Relaxed point defects in Ba4Sn3O10 (Cmce)

Each is one defect in a periodic cell, named by the atoms that it adds and removes. Nearby atoms may have rearranged, and its site needn't be the most stable one. Unless it was free, the lattice is the bulk crystal's, which may come from another functional.

Ba in place of one Sn atom (Ba25O60Sn17, charge -2), loosely relaxed in r2SCAN:
102
Lattice="-8.9747 -6.7122 0 8.9747 -6.7122 0 0 0 13.8413" pbc="T T T"
Sn -2.975 -6.746 0.008
O -1.632 -8.295 0.496
O 1.629 -8.32 0.463
O 4.342 -8.255 0.5
O -4.344 -8.224 0.539
O -1.322 -1.595 0.546
O 1.381 -1.597 0.565
Ba -2.954 -3.583 1.612
Ba 3.005 -3.586 1.568
Ba 0.011 -10.435 1.847
Ba 0.003 -6.354 1.945
Ba 6.025 -6.328 1.932
O 2.937 -6.359 1.984
Ba -5.993 -6.319 1.971
O -2.92 -6.337 2.021
O 0.024 -13.136 2.138
Sn -2.977 -8.581 2.143
Sn 2.984 -8.577 2.126
Sn 0.019 -1.871 2.145
O 0.016 -3.854 2.309
O -3.019 -10.537 2.403
O 3.008 -10.527 2.397
O 1.473 -8.296 3.437
O 4.476 -8.23 3.434
O -1.478 -8.311 3.468
O -4.45 -8.228 3.476
O -1.495 -1.669 3.472
O 1.495 -1.669 3.517
O -3.112 -3.828 4.614
O 0.016 -10.521 4.689
O 3.134 -3.803 4.67
Sn 5.96 -8.572 4.754
Sn -5.946 -8.544 4.788
Sn 0.011 -8.541 4.796
O 0.001 -6.298 4.845
O -6.016 -6.315 4.913
Ba 3.031 -6.31 4.927
O 6.023 -6.336 4.885
Ba 0.007 -13.074 4.992
Ba -3 -6.317 4.961
Ba 3.01 -10.3 5.332
Ba 0.018 -3.532 5.292
Ba -3.018 -10.302 5.356
O -4.603 -8.184 6.396
O -1.333 -8.18 6.416
O 1.383 -8.164 6.377
O 4.617 -8.236 6.361
O -1.643 -1.571 6.362
O 1.66 -1.535 6.405
Sn 6.012 -6.77 6.906
Sn -5.994 -6.723 6.947
Sn 0.03 -6.634 6.864
O 1.363 -5.092 7.333
O -1.64 -11.953 7.422
O 4.597 -5.323 7.376
O -4.604 -5.242 7.418
O -1.363 -5.17 7.38
O 1.644 -11.91 7.454
Ba -0.098 -9.827 8.426
Ba -2.979 -3.153 8.499
Ba 2.994 -3.133 8.471
Ba 2.979 -7.109 8.846
Ba -2.881 -7.204 8.943
O 5.976 -7.182 8.913
O 0.104 -6.971 8.858
O -3.33 -9.697 8.952
O -5.976 -7.124 8.962
Sn 5.921 -4.938 9.027
Sn 0.015 -4.801 8.998
O 3.206 -9.591 9.132
Sn -5.927 -4.855 9.054
O -0.054 -2.843 9.153
Ba 0.018 -0.266 9.173
O 4.398 -5.232 10.331
O -4.38 -5.142 10.334
O -1.663 -11.864 10.412
O -1.456 -5.118 10.364
O 1.492 -5.048 10.355
O 1.668 -11.698 10.451
O -0.933 -8.96 10.673
O 3.057 -2.91 11.613
Sn -2.938 -4.912 11.708
Sn 2.978 -4.89 11.698
O -3.005 -2.931 11.675
O 2.91 -7.16 11.789
O -3.059 -7.071 11.827
Ba -0.018 -6.995 11.751
Ba -6.066 -7.033 11.899
Ba 6.105 -7.04 11.915
O 0.046 -0.591 11.879
Ba -0.019 -10.84 11.994
Ba -3.182 -9.746 11.965
Ba 3.321 -9.855 12.199
Ba 0.015 -3.155 12.311
O -1.589 -5.265 13.33
O 4.34 -5.281 13.295
O 1.653 -5.205 13.342
O -4.293 -5.19 13.366
O -1.49 -12.099 13.698
O 1.565 -12.088 13.716
Sn 2.967 -6.765 13.806
Sn -8.936 -6.722 13.834

Ba in place of one Sn atom (Ba25O60Sn17, charge -1, atomic moments summing to 0.9 μB), loosely relaxed in r2SCAN:
102
Lattice="-8.9747 -6.7122 0 8.9747 -6.7122 0 0 0 13.8413" pbc="T T T"
Sn -2.967 -6.771 0.001
O -1.623 -8.316 0.481
O 1.626 -8.308 0.459
O 4.344 -8.253 0.5
O -4.342 -8.249 0.52
O -1.332 -1.583 0.543
O 1.372 -1.563 0.55
Ba -2.954 -3.586 1.615
Ba 2.98 -3.583 1.594
Ba 0.001 -10.423 1.858
Ba -5.994 -6.326 1.949
Ba 6.018 -6.326 1.934
O -2.924 -6.351 2.011
Ba -0.001 -6.351 1.958
O 2.939 -6.358 1.987
O 0.019 -13.119 2.119
Sn -2.98 -8.583 2.135
Sn 2.984 -8.579 2.124
Sn 0.014 -1.861 2.141
O 0.021 -3.845 2.286
O -3.024 -10.537 2.402
O 3.001 -10.533 2.377
O 1.476 -8.298 3.438
O 4.475 -8.242 3.439
O -1.479 -8.314 3.458
O -4.465 -8.232 3.459
O -1.495 -1.658 3.471
O 1.495 -1.657 3.501
O -3.093 -3.818 4.624
O 0.018 -10.51 4.718
O 3.108 -3.803 4.677
Sn 5.964 -8.559 4.763
Sn -5.953 -8.542 4.783
Sn 0.007 -8.528 4.79
O -6.013 -6.316 4.905
Ba -3.002 -6.313 4.944
O 0.001 -6.305 4.868
Ba 3.028 -6.312 4.931
O 6.019 -6.329 4.891
Ba 0.003 -13.079 4.983
Ba -3.03 -10.303 5.331
Ba 3.03 -10.3 5.303
Ba 0.014 -3.536 5.297
O -4.604 -8.185 6.396
O -1.347 -8.192 6.409
O 1.376 -8.179 6.39
O 4.619 -8.223 6.377
O -1.642 -1.556 6.373
O 1.655 -1.533 6.4
Sn 6.014 -6.752 6.916
Sn -6.002 -6.724 6.938
Sn 0.013 -6.664 6.892
O -1.636 -11.935 7.428
O 1.649 -11.909 7.443
O 4.609 -5.295 7.396
O -4.606 -5.248 7.42
O -1.365 -5.185 7.399
O 1.355 -5.142 7.381
Ba -0.018 -9.916 8.226
Ba -2.978 -3.136 8.494
Ba 2.996 -3.134 8.469
Ba -2.951 -7.172 8.888
Ba 2.989 -7.119 8.851
O 5.998 -7.15 8.931
O 0.055 -7.029 8.9
O -3.313 -9.661 9.026
O -5.984 -7.12 8.957
Sn 5.933 -4.905 9.047
Sn 0.002 -4.807 9.012
O 3.213 -9.598 9.137
Sn -5.924 -4.859 9.059
O -0.058 -2.847 9.167
Ba 0.01 -0.263 9.174
O -4.381 -5.161 10.339
O 4.402 -5.223 10.342
O -1.654 -11.788 10.443
O 1.658 -11.693 10.447
O -1.443 -5.142 10.385
O 1.472 -5.071 10.372
O -0.764 -9.005 10.594
O 3.057 -2.923 11.632
Sn -2.935 -4.927 11.703
Sn 2.967 -4.902 11.696
O -2.987 -2.943 11.684
O 2.91 -7.155 11.793
O -2.993 -7.114 11.813
Ba 0.021 -6.926 11.828
Ba -6.074 -7.04 11.886
Ba 6.102 -7.037 11.9
O 0.033 -0.566 11.873
Ba 0.015 -10.818 12.02
Ba -3.24 -9.795 12.068
Ba 3.352 -9.847 12.193
Ba -0.001 -3.129 12.316
O -1.589 -5.276 13.333
O 4.327 -5.264 13.3
O -4.295 -5.235 13.342
O 1.63 -5.226 13.332
O -1.501 -12.073 13.669
O 1.521 -12.044 13.665
Sn 2.975 -6.763 13.814
Sn -8.963 -6.713 13.831

Sn in place of one O atom (Ba24O59Sn19, charge +2), loosely relaxed in r2SCAN:
102
Lattice="-8.9747 -6.7122 0 8.9747 -6.7122 0 0 0 13.8413" pbc="T T T"
Sn -2.918 -6.759 0.032
O -1.347 -1.598 0.44
O -4.355 -8.197 0.493
O 4.303 -8.243 0.463
O 1.604 -8.122 0.515
O 1.363 -1.641 0.476
O -1.656 -8.308 0.671
Ba 0.238 -10.211 0.96
Ba -3.014 -3.631 1.53
Ba 5.914 -6.498 1.643
Ba 2.918 -3.58 1.558
O 0.102 -13.118 1.93
Ba -6.026 -6.274 1.924
O 2.999 -6.302 2.007
O -2.909 -6.383 2.106
Ba 0.012 -6.335 2.077
Sn -0.018 -1.857 2.136
O -3.305 -10.565 2.151
O 3.042 -10.467 2.165
Sn -3.137 -8.518 2.183
Sn 2.989 -8.5 2.165
O -0.05 -3.816 2.37
O -4.736 -8.238 3.329
O -1.59 -1.406 3.333
O 4.54 -8.174 3.44
Sn -1.782 -11.005 3.497
O 1.491 -8.296 3.477
O 1.352 -1.583 3.586
O -1.909 -8.859 3.78
Sn 6.046 -8.609 4.696
O -3.026 -3.835 4.652
Sn -6.039 -8.464 4.814
O 6.117 -5.663 4.84
Sn 0.104 -8.814 4.946
O -0.11 -6.546 4.88
O -6.056 -6.223 4.892
Ba 3.03 -6.233 4.943
O 2.896 -3.711 4.914
Ba 0.148 -13.062 4.961
Ba -2.927 -6.323 5.016
Ba 3.175 -10.208 5.432
Ba 0.102 -3.582 5.424
Ba -3.178 -9.963 6.212
O 4.752 -8.047 6.229
O -1.558 -1.343 6.189
O -4.663 -8.008 6.402
O 1.605 -1.388 6.481
O 1.499 -8.139 6.552
O -1.375 -8.182 6.712
Sn 6.091 -6.59 6.804
Sn 0.024 -6.737 6.94
Sn -6.008 -6.59 6.936
O 1.676 -11.764 7.417
O -1.352 -5.215 7.431
O 1.348 -5.183 7.392
O -1.561 -11.862 7.485
O 4.619 -5.305 7.469
O -4.58 -5.151 7.462
Ba 0.067 -9.841 8.528
Ba -2.924 -3.12 8.599
Ba 2.913 -3.104 8.602
O -3.191 -9.679 8.938
Ba -2.959 -7.101 8.922
Ba 2.996 -7.097 8.851
O 6.138 -7.112 8.86
Ba 0.047 -0.378 8.88
O 0.068 -7.068 9.019
O -6.014 -7.026 8.958
Sn 0.005 -4.887 9.041
Sn 5.982 -4.94 9.093
Sn -5.92 -4.838 9.095
O -0.042 -2.906 9.108
O 3.19 -9.591 9.243
O 1.451 -11.702 10.301
O 1.543 -5.02 10.34
O -1.508 -11.627 10.426
O 4.534 -5.287 10.408
O -1.474 -5.13 10.4
O -4.489 -5.207 10.467
O 3.181 -2.934 11.539
O -2.979 -2.963 11.627
Sn 0.033 -11.647 11.698
Sn -2.953 -4.934 11.744
Sn 3.031 -4.894 11.683
O 0.01 -0.427 11.715
O -2.902 -7.161 11.848
Ba 6.005 -7.169 11.797
Ba 0.058 -7.113 11.84
O 2.945 -7.116 11.795
Ba -5.902 -7.155 11.88
O 0.085 -9.688 12.013
Ba 3.102 -9.857 12.181
Ba 0.001 -3.206 12.222
Ba -2.993 -9.922 12.332
O -1.333 -12.05 13.314
O 1.443 -12.078 13.26
O 4.388 -5.271 13.314
O 1.662 -5.159 13.295
O -4.279 -5.256 13.387
O -1.566 -5.27 13.367
Sn 2.962 -6.703 13.812
Sn 0.045 -0.125 13.772

Sn in place of one O atom (Ba24O59Sn19, charge +4), loosely relaxed in r2SCAN:
102
Lattice="-8.9747 -6.7122 0 8.9747 -6.7122 0 0 0 13.8413" pbc="T T T"
Sn 3.029 -6.769 0.002
Sn -8.887 -6.651 0.104
O -4.36 -8.111 0.401
O 1.711 -8.269 0.452
O -1.633 -8.048 0.513
O 4.384 -8.241 0.676
O 1.333 -1.461 0.744
O -1.329 -1.284 0.708
Ba -0.17 -10.023 0.768
Ba 3.085 -3.583 1.496
Ba -2.969 -3.563 1.607
O -3.151 -10.426 1.769
Ba -5.854 -6.412 1.789
Ba 0.025 -6.201 1.765
Ba 5.977 -6.194 2
O 0.277 -12.428 2.148
Sn -3.042 -8.506 2.102
O 2.859 -6.396 2.091
O -2.969 -6.335 2.075
Sn 2.94 -8.523 2.176
Sn -0.071 -1.921 2.231
O 2.84 -10.575 2.277
O -0.282 -3.838 2.332
O 1.088 -8.791 3.149
O -4.639 -8.259 3.316
Sn 1.242 -11.059 3.452
O -1.591 -1.399 3.46
O -1.729 -8.754 3.63
O 4.182 -8.371 3.717
O 1.251 -1.587 3.653
O 3.059 -3.757 4.644
Sn -6.046 -8.512 4.743
Sn -0.129 -8.329 4.678
O -2.993 -3.723 4.747
Sn 5.903 -8.472 4.804
O -0.064 -6.306 4.796
O -6.093 -6.295 4.874
O 5.908 -6.3 4.943
Ba -3.106 -6.231 4.953
Ba 3.001 -6.2 5.06
Ba -0.109 -13.263 5.257
Ba -0.089 -3.605 5.405
Ba -3.174 -10.216 5.565
Ba 3.201 -10.132 5.968
O 1.293 -8.259 6.181
O -4.646 -8.173 6.344
O -1.361 -8.241 6.371
O 4.599 -8.113 6.522
O -1.696 -1.52 6.469
O 1.626 -1.549 6.461
Sn -0.001 -6.763 6.937
Sn -6.013 -6.747 6.931
Sn 5.963 -6.686 6.995
O -1.628 -11.907 7.407
O -4.591 -5.31 7.445
O -1.332 -5.261 7.425
O 1.387 -5.302 7.382
O 1.598 -11.99 7.452
O 4.602 -5.187 7.52
Ba -0.016 -9.913 8.58
Ba 2.955 -3.155 8.553
Ba -2.908 -3.133 8.601
O 3.005 -9.673 8.807
O 0.05 -7.179 8.937
Ba -2.984 -7.103 8.913
O -5.979 -7.115 8.989
Ba 3.056 -7.119 8.97
O 6.011 -7.071 9.016
Sn 0.042 -4.92 9.039
Ba 0.012 -0.435 8.962
O -2.942 -9.612 9.144
Sn -5.956 -4.923 9.061
Sn 5.995 -4.864 9.107
O 0.068 -2.953 9.141
O -1.406 -11.846 10.331
O 1.536 -11.721 10.395
O -1.455 -5.152 10.356
O 1.549 -5.179 10.353
O -4.477 -5.024 10.404
O 4.562 -5.071 10.499
O -2.872 -2.879 11.575
Sn 0.027 -11.672 11.698
Sn 2.987 -4.919 11.743
Sn -2.935 -4.841 11.694
O 2.931 -2.945 11.727
O 3.052 -7.153 11.815
Ba -5.926 -7.117 11.826
Ba 0.001 -7.113 11.802
O -2.983 -7.036 11.795
O -0.038 -9.69 11.885
Ba 6.029 -7.092 11.898
O 0.087 -0.425 11.888
Ba 0.048 -3.136 12.182
Ba -3.096 -9.85 12.271
Ba 3.045 -9.904 12.259
O -1.345 -12.011 13.313
O 1.448 -11.966 13.303
O -1.588 -5.163 13.336
O 1.621 -5.296 13.352
O 4.341 -5.26 13.39
O -4.31 -5.118 13.365
Sn -2.979 -6.631 13.819

Sn in place of one O atom (Ba24O59Sn19, charge +6), loosely relaxed in r2SCAN:
102
Lattice="-8.9747 -6.7122 0 8.9747 -6.7122 0 0 0 13.8413" pbc="T T T"
Sn 2.967 -6.808 0.062
O -4.333 -8.214 0.366
O -1.639 -8.172 0.445
O 1.228 -1.594 0.608
O 1.696 -8.346 0.696
O 4.402 -8.215 0.667
O -1.392 -1.315 0.815
Ba -0.186 -10.157 0.943
Ba -2.943 -3.603 1.432
Ba -5.878 -6.557 1.502
Ba 3.044 -3.661 1.507
Ba -0.022 -6.207 1.778
O -3.257 -10.455 1.971
O -2.909 -6.392 2.005
O 3.249 -10.607 2.117
Sn -3.019 -8.528 2.1
Ba 5.933 -6.214 2.054
Sn 3.073 -8.539 2.24
O 2.863 -6.431 2.168
Sn -0.034 -1.943 2.27
O -0.2 -3.847 2.475
O 0.356 -12.106 2.702
O -1.384 -8.877 3.328
O 1.523 -1.31 3.335
Sn 1.915 -11.238 3.443
O -4.545 -8.114 3.384
O -1.431 -1.322 3.57
O 1.489 -9.264 3.676
O 4.303 -8.332 3.759
Sn -6.053 -8.563 4.643
O 3.032 -3.779 4.557
Sn -0.086 -8.389 4.69
O 0.043 -6.377 4.74
O -6.159 -5.649 4.78
Sn 6.002 -8.405 4.862
Ba -3.108 -6.115 4.887
O -2.862 -3.639 4.912
O 5.94 -6.234 4.954
Ba 2.985 -6.19 5.105
Ba -0.179 -13.017 5.213
Ba -3.22 -10.18 5.51
Ba -0.124 -3.572 5.485
Ba 3.216 -9.953 6.149
O -4.727 -7.982 6.149
O -1.469 -8.197 6.23
O 1.59 -1.37 6.187
O 1.182 -8.323 6.323
O -1.622 -1.371 6.517
O 4.657 -8.029 6.584
Sn -0.068 -6.767 6.912
Sn -6.081 -6.664 6.884
Sn 5.982 -6.586 7.019
O 1.536 -11.943 7.438
O -1.672 -11.753 7.424
O -4.655 -5.282 7.438
O 1.361 -5.346 7.379
O -1.364 -5.246 7.367
O 4.571 -5.131 7.51
Ba -0.014 -9.89 8.596
Ba -2.883 -3.104 8.589
Ba 2.939 -3.159 8.655
O 2.926 -9.663 8.878
O -0.068 -7.172 8.922
O -6.058 -7.129 8.901
Ba -3.024 -7.07 8.88
Ba -0.054 -0.416 8.932
Ba 3.029 -7.096 8.978
O 6.044 -6.98 9.04
Sn 0.019 -4.949 9.008
O 0.074 -2.973 9.031
Sn -6.005 -4.921 9.072
Sn 5.933 -4.795 9.134
O -3.202 -9.553 9.198
O -1.501 -5.073 10.318
O 1.509 -11.822 10.422
O -1.458 -11.617 10.375
O 1.478 -5.209 10.387
O -4.509 -5.086 10.373
O 4.482 -5.144 10.499
O -2.969 -2.91 11.635
Sn 0.003 -11.653 11.716
Ba -5.922 -7.183 11.698
O -2.974 -7.079 11.734
Sn -2.985 -4.877 11.672
O 2.864 -2.997 11.704
O -0.07 -0.514 11.706
Ba -0.038 -7.165 11.791
Sn 2.937 -4.972 11.778
O 2.97 -7.201 11.88
Ba 5.911 -7.118 11.866
O 0.144 -9.711 12.003
Ba 0.02 -3.264 12.054
Ba -3.125 -9.894 12.262
Ba 2.993 -9.935 12.302
O 1.373 -12.192 13.349
O -1.363 -12.094 13.324
O -4.338 -5.238 13.319
O -1.607 -5.2 13.305
O 1.561 -5.356 13.4
O 4.279 -5.285 13.419
Sn -0.034 -0.198 13.688
Sn -2.947 -6.721 13.756

Sn in place of one O atom (Ba24O59Sn19, charge -2), loosely relaxed in r2SCAN:
102
Lattice="-8.9747 -6.7122 0 8.9747 -6.7122 0 0 0 13.8413" pbc="T T T"
Sn 2.903 -6.607 0.046
O 1.527 -8.076 0.311
O -1.316 -1.623 0.439
O -4.331 -8.205 0.477
O 4.366 -7.961 0.458
O 1.414 -1.515 0.47
O -1.606 -8.038 0.614
Ba -0.315 -10.18 0.834
O 3.601 -10.473 1.304
Ba -2.854 -3.553 1.578
Ba 3.001 -3.505 1.592
O -0.077 -13.1 1.918
Ba -5.997 -6.2 1.943
Ba 6.046 -6.244 1.88
O -3.077 -6.257 2.031
O -2.945 -10.436 2.098
Sn 3.119 -8.663 2.075
Ba 0.013 -6.312 2.073
O 2.833 -6.191 2.067
Sn 0.045 -1.817 2.13
Sn -3.028 -8.463 2.184
O 0.088 -3.79 2.254
O 4.77 -8.171 3.211
Sn 1.479 -10.217 3.442
O -4.627 -8.323 3.375
O -1.363 -1.604 3.538
O 1.493 -1.455 3.462
O -1.785 -8.177 3.713
Sn 6.019 -8.462 4.734
O 2.9 -3.791 4.666
Sn -0.13 -8.663 4.846
Sn -6.029 -8.53 4.789
O -3.034 -3.724 4.806
Ba 2.976 -6.313 4.85
O 6.068 -6.257 4.892
O 0.151 -6.192 4.855
Ba 0.012 -12.914 4.98
O -5.903 -6.39 5.001
Ba -3.055 -6.243 5.04
Ba -3.13 -10.266 5.349
Ba -0.009 -3.503 5.328
O -0.61 -10.473 5.616
Ba 3.313 -10.183 6.094
O 4.599 -8.041 6.307
O -1.652 -1.496 6.441
O 1.578 -1.515 6.45
O -4.668 -8.338 6.479
O -1.379 -7.963 6.464
O 1.459 -8.079 6.609
Sn 5.993 -6.702 6.925
Sn 0.085 -6.608 6.876
Sn -5.983 -6.816 7
O 4.646 -5.184 7.441
O -1.306 -5.112 7.413
O 1.682 -11.979 7.496
O -4.533 -5.428 7.531
O 1.405 -5.105 7.473
O -1.602 -12.062 7.578
Ba -0.081 -9.901 8.162
Ba 3.014 -3.19 8.546
Ba -2.902 -3.141 8.616
O 3.236 -9.702 8.858
Ba -2.867 -7.151 8.879
Ba 2.963 -7.141 8.889
Ba 0.009 -0.436 8.891
O -6.07 -7.17 9.037
O 5.868 -7.175 8.954
O 0.003 -7.036 8.951
Sn -5.947 -4.941 9.113
Sn 0.011 -4.866 9.06
Sn 5.983 -4.93 9.079
O -2.917 -9.668 9.174
O -0.07 -2.903 9.271
O -1.526 -11.981 10.394
O 1.499 -11.626 10.382
O -4.452 -5.269 10.366
O -1.499 -5.121 10.374
O 1.498 -5.099 10.379
O 4.493 -5.125 10.39
O 3.067 -2.902 11.488
Sn -0.033 -11.652 11.648
O -3.066 -2.953 11.588
Sn -2.991 -4.927 11.684
Sn 2.981 -4.865 11.701
O 0.09 -0.458 11.724
O -2.874 -7.172 11.809
O 2.986 -7.034 11.813
O -0.243 -9.701 11.907
Ba -5.992 -7.147 11.87
Ba 0.029 -7.139 11.872
Ba 5.858 -7.149 11.884
Ba -3.084 -9.851 12.146
Ba -0.025 -3.189 12.215
Ba 3.073 -9.899 12.601
O -1.448 -12.136 13.231
O -4.382 -5.349 13.183
O 1.311 -11.976 13.267
O -1.656 -5.18 13.324
O 1.584 -5.102 13.287
O 4.294 -5.11 13.35
Sn -3.001 -6.699 13.838
Sn 0.001 -0.101 13.761

Sn in place of one O atom (Ba24O59Sn19, charge +3, atomic moments summing to 0.7 μB), loosely relaxed in r2SCAN:
102
Lattice="-8.9747 -6.7122 0 8.9747 -6.7122 0 0 0 13.8413" pbc="T T T"
Sn 0.082 -13.356 0.106
O 1.677 -8.212 0.437
O -4.346 -8.133 0.395
O -1.629 -8.011 0.532
O 4.372 -8.195 0.635
O 1.325 -1.474 0.736
O -1.326 -1.305 0.69
Ba -0.187 -10.009 0.751
Ba 3.087 -3.588 1.512
Ba -2.992 -3.564 1.604
O -3.047 -10.416 1.846
Ba -5.858 -6.441 1.786
O -3.057 -6.292 2.05
Ba -0.02 -6.295 1.976
Ba 5.98 -6.189 1.982
O 0.25 -12.406 2.105
O 2.89 -10.546 2.088
Sn -3.05 -8.48 2.12
Sn 2.943 -8.502 2.147
O 2.859 -6.373 2.093
Sn -0.076 -1.949 2.226
O -0.271 -3.867 2.359
O 1.138 -8.815 3.151
O -4.708 -8.351 3.27
Sn 1.347 -11.021 3.392
O -1.595 -1.379 3.431
O 1.242 -1.56 3.644
O -1.801 -8.396 3.674
O 4.204 -8.401 3.686
O 2.977 -3.784 4.668
O -2.953 -3.726 4.741
Sn -0.15 -8.612 4.816
Sn -6.064 -8.532 4.756
Sn 5.923 -8.474 4.79
O 0.013 -6.477 4.84
O -6.005 -6.362 4.898
O 5.905 -6.292 4.921
Ba -3.06 -6.258 4.997
Ba 2.958 -6.25 5.059
Ba -0.097 -13.208 5.222
Ba -0.072 -3.605 5.437
Ba -3.177 -10.221 5.531
Ba 3.204 -10.142 5.997
O 1.33 -8.289 6.376
O -4.66 -8.248 6.38
O -1.671 -1.494 6.443
O -1.419 -8.219 6.519
O 4.618 -8.12 6.5
O 1.6 -1.54 6.466
Sn -5.998 -6.776 6.939
Sn 0.01 -6.775 6.928
Sn 5.973 -6.682 6.971
O 1.618 -11.994 7.442
O -1.632 -11.894 7.399
O 1.388 -5.285 7.385
O -1.324 -5.247 7.407
O -4.579 -5.337 7.453
O 4.609 -5.186 7.506
Ba 2.954 -3.166 8.542
Ba -0.014 -9.89 8.558
Ba -2.908 -3.133 8.596
O 3.057 -9.681 8.813
Ba -2.955 -7.123 8.899
Ba 3.035 -7.127 8.944
Ba 0.013 -0.436 8.925
O -5.99 -7.125 8.995
O 0.047 -7.137 8.968
O 6.015 -7.076 8.992
Sn 0.039 -4.926 9.031
Sn -5.951 -4.931 9.059
Sn 6 -4.871 9.098
O 0.05 -2.953 9.128
O -2.94 -9.622 9.2
O -1.4 -11.869 10.318
O 1.554 -5.149 10.344
O 1.536 -11.707 10.385
O -4.479 -5.054 10.401
O -1.461 -5.127 10.356
O 4.567 -5.096 10.489
O -2.917 -2.871 11.561
Sn 0.026 -11.673 11.686
Sn 2.993 -4.898 11.723
Sn -2.946 -4.836 11.685
O 2.961 -2.925 11.686
Ba -5.929 -7.108 11.814
Ba 0.002 -7.089 11.833
O 3.04 -7.127 11.813
O -2.968 -7.042 11.796
O -0.054 -9.687 11.879
Ba 6.012 -7.089 11.894
O 0.086 -0.427 11.886
Ba -3.1 -9.832 12.224
Ba 0.038 -3.136 12.179
Ba 3.034 -9.891 12.281
O -1.357 -12.009 13.298
O 1.44 -11.962 13.288
O 1.621 -5.24 13.331
O -4.334 -5.126 13.335
O -1.615 -5.133 13.328
O 4.34 -5.227 13.39
Sn 3 -6.72 13.839
Sn -2.987 -6.618 13.816

Sn in place of one O atom (Ba24O59Sn19, charge +1, atomic moments summing to 0.6 μB), loosely relaxed in r2SCAN:
102
Lattice="-8.9747 -6.7122 0 8.9747 -6.7122 0 0 0 13.8413" pbc="T T T"
Sn 3.017 -6.641 0.012
O -1.644 -8.171 0.512
O 4.351 -8.171 0.499
O -4.382 -8.111 0.454
O 1.62 -8.03 0.538
O -1.374 -1.581 0.481
O 1.352 -1.622 0.459
Ba 0.275 -10.154 0.863
Ba -3.03 -3.563 1.585
Ba 2.961 -3.549 1.578
Ba 5.973 -6.412 1.881
Ba -6.059 -6.259 1.94
O 0.065 -13.138 1.96
O -3.1 -10.436 1.989
O 2.93 -10.443 2.03
O -2.953 -6.287 2.031
O 3.079 -6.257 2.05
Sn -3.096 -8.427 2.082
Ba 0.006 -6.348 2.098
Sn 0.002 -1.881 2.128
Sn 3 -8.476 2.162
O 0.044 -3.842 2.324
O 4.534 -8.354 3.45
O -4.607 -8.231 3.369
O -1.495 -1.551 3.434
Sn -1.513 -10.684 3.471
O -1.637 -8.536 3.489
O 1.593 -8.188 3.549
O 1.439 -1.604 3.519
O -2.983 -3.818 4.682
Sn 6.032 -8.558 4.791
Sn -6 -8.474 4.788
Sn 0.142 -8.744 4.927
O -0.069 -6.469 4.914
O -6.063 -6.244 4.871
O 3.032 -3.728 4.915
Ba 0.02 -13.131 4.985
O 5.94 -6.41 4.951
Ba -2.925 -6.328 4.98
Ba 3.054 -6.282 5.017
Ba 3.184 -10.232 5.412
Ba 0.057 -3.597 5.388
Ba -3.26 -10.123 6.096
O -4.631 -8.019 6.39
O -1.546 -1.523 6.408
O 1.621 -1.431 6.437
O 4.701 -8.318 6.487
O -1.393 -8.2 6.619
O 1.459 -8.156 6.567
Sn -6.018 -6.617 6.911
Sn 6.025 -6.787 6.965
Sn -0.008 -6.739 6.955
O 1.626 -11.819 7.405
O -1.361 -5.214 7.448
O 1.344 -5.207 7.421
O -4.63 -5.144 7.444
O -1.627 -11.955 7.465
O 4.585 -5.385 7.507
Ba 0.027 -9.863 8.523
Ba -2.949 -3.168 8.552
Ba 2.897 -3.115 8.593
O -3.192 -9.694 8.852
O -6.012 -7.059 8.927
Ba -2.992 -7.117 8.898
Ba 2.962 -7.13 8.903
Ba 0.025 -0.42 8.876
O 0.017 -7.094 9.018
O 6.108 -7.137 9.013
Sn -5.974 -4.859 9.074
Sn 0.01 -4.891 9.055
Sn 5.967 -4.943 9.096
O 0.044 -2.919 9.165
O 3.005 -9.617 9.306
O 1.441 -11.847 10.308
O -1.505 -11.56 10.405
O -4.492 -5.186 10.393
O 4.528 -5.225 10.431
O -1.484 -5.106 10.377
O 1.521 -5.107 10.377
O -3.044 -2.91 11.537
O 3.102 -2.907 11.505
Sn 0.025 -11.659 11.685
Sn -2.978 -4.872 11.683
Sn 3.018 -4.868 11.696
O -0.055 -0.434 11.736
O -2.944 -7.109 11.794
O 2.984 -7.086 11.837
O 0.142 -9.688 11.95
Ba -5.923 -7.13 11.861
Ba 0.041 -7.092 11.875
Ba 5.983 -7.139 11.869
Ba 3.095 -9.824 12.178
Ba 0.009 -3.184 12.219
Ba -2.996 -9.893 12.385
O 1.427 -12.097 13.257
O -1.333 -12.009 13.308
O -4.315 -5.178 13.318
O -1.6 -5.175 13.3
O 4.39 -5.18 13.332
O 1.676 -5.129 13.322
Sn -2.95 -6.658 13.807
Sn 0.008 -0.11 13.793
